Relaxed structures: Im-3m V(100) on Fm-3m CaO(100)

5 cells of V(100) on 4 of CaO(100), with [012] along [011]; the film is strained by +1.8% and +1.8% in the plane and −1.6% along its normal. The learned potential PET-MAD placed the film on the substrate, for up to three pairs of terminations. DFT then relaxed up to 6 Å on each side of the interface, with the rest of the substrate held and the rest of the film rigid, and the same atoms of each slab alone.

The interface (Ca32O32V40), relaxed in r2SCAN+rVV10:
104
Lattice="6.7783 0 0 0 6.7783 0 0 0 43.2" pbc="T T F"
Ca 1.696 1.692 7.146
Ca 5.085 1.692 7.146
Ca 1.696 5.081 7.146
Ca 5.085 5.081 7.146
O -0.001 3.386 7.176
O 3.389 3.386 7.176
O -0.001 6.775 7.176
O 3.389 6.775 7.176
O 1.694 1.694 9.521
O 5.083 1.694 9.521
Ca 0.001 3.388 9.511
Ca 3.39 3.388 9.511
O 1.694 5.084 9.521
O 5.083 5.084 9.521
Ca 0.001 6.777 9.511
Ca 3.39 6.777 9.511
O 0 0 11.903
O 3.389 0 11.903
Ca 1.695 1.695 11.903
Ca 5.084 1.695 11.903
O 0 3.389 11.903
O 3.389 3.389 11.903
Ca 1.695 5.084 11.903
Ca 5.084 5.084 11.903
Ca 0 0 14.3
Ca 3.389 0 14.3
O 1.695 1.695 14.3
O 5.084 1.695 14.3
Ca 0 3.389 14.3
Ca 3.389 3.389 14.3
O 1.695 5.084 14.3
O 5.084 5.084 14.3
O 0 0 16.696
O 3.389 0 16.696
Ca 1.695 1.695 16.696
Ca 5.084 1.695 16.696
O 0 3.389 16.696
O 3.389 3.389 16.696
Ca 1.695 5.084 16.696
Ca 5.084 5.084 16.696
Ca 0 0 19.093
Ca 3.389 0 19.093
O 1.695 1.695 19.093
O 5.084 1.695 19.093
Ca 0 3.389 19.093
Ca 3.389 3.389 19.093
O 1.695 5.084 19.093
O 5.084 5.084 19.093
O 3.39 0 21.436
O 0.001 0 21.488
Ca 1.685 1.698 21.477
Ca 5.087 1.706 21.477
O 0.001 3.389 21.506
O 3.39 3.39 21.488
Ca 1.692 5.074 21.477
Ca 5.095 5.081 21.477
Ca 3.39 0.001 23.739
Ca 0.001 0.001 23.893
O 1.674 1.613 23.877
O 5.002 1.717 23.878
Ca 0.001 3.39 23.932
Ca 3.39 3.39 23.893
O 1.778 5.063 23.878
O 5.106 5.167 23.878
V 1.662 1.204 25.907
V 4.594 1.73 25.907
V 2.187 5.051 25.907
V 5.119 5.576 25.907
V 0.002 3.39 26.751
V 3.391 0.001 27.248
V 6.186 1.178 27.405
V 2.214 2.796 27.404
V 4.568 3.985 27.405
V 0.596 5.603 27.404
V 1.392 0.732 28.852
V 4.121 2.001 28.852
V 2.661 4.78 28.852
V 5.39 6.049 28.852
V 0.002 3.39 29.157
V 3.39 0.002 30.309
V 6.085 1.319 30.353
V 2.074 2.697 30.353
V 4.707 4.086 30.353
V 0.696 5.464 30.353
V 1.356 0.681 31.781
V 4.068 2.036 31.781
V 0.001 3.392 31.781
V 2.712 4.748 31.781
V 5.423 6.103 31.781
V 3.389 0.004 33.283
V 6.1 1.359 33.283
V 2.033 2.715 33.283
V 4.745 4.071 33.283
V 0.677 5.426 33.283
V 1.354 0.681 34.762
V 4.066 2.037 34.762
V 6.777 3.392 34.762
V 2.71 4.748 34.762
V 5.421 6.104 34.762
V 3.387 0.002 36.056
V 6.099 1.357 36.056
V 2.032 2.713 36.056
V 4.743 4.069 36.056
V 0.676 5.424 36.056

The strained slab of Im-3m V(100) alone (V40), relaxed in r2SCAN+rVV10:
40
Lattice="6.7783 0 0 0 6.7783 0 0 0 23.04" pbc="T T F"
V 1.356 0.678 6.595
V 4.067 2.033 6.595
V 0 3.389 6.595
V 2.712 4.745 6.595
V 5.423 6.1 6.595
V 3.39 0.001 7.841
V 6.101 1.356 7.841
V 2.034 2.712 7.841
V 4.746 4.068 7.841
V 0.679 5.423 7.841
V 1.358 0.679 9.316
V 4.069 2.035 9.316
V 0.002 3.39 9.316
V 2.713 4.746 9.316
V 5.425 6.102 9.316
V 3.393 0.002 10.811
V 6.105 1.357 10.811
V 2.038 2.713 10.811
V 4.749 4.069 10.811
V 0.682 5.424 10.811
V 1.361 0.68 12.226
V 4.072 2.035 12.226
V 0.005 3.391 12.226
V 2.717 4.747 12.226
V 5.428 6.102 12.226
V 3.393 0.002 13.728
V 6.105 1.358 13.728
V 2.038 2.714 13.728
V 4.749 4.069 13.728
V 0.682 5.425 13.728
V 1.359 0.68 15.208
V 4.07 2.035 15.208
V 0.003 3.391 15.208
V 2.715 4.747 15.208
V 5.426 6.103 15.208
V 3.392 0.001 16.502
V 6.104 1.356 16.502
V 2.037 2.712 16.502
V 4.748 4.067 16.502
V 0.681 5.423 16.502
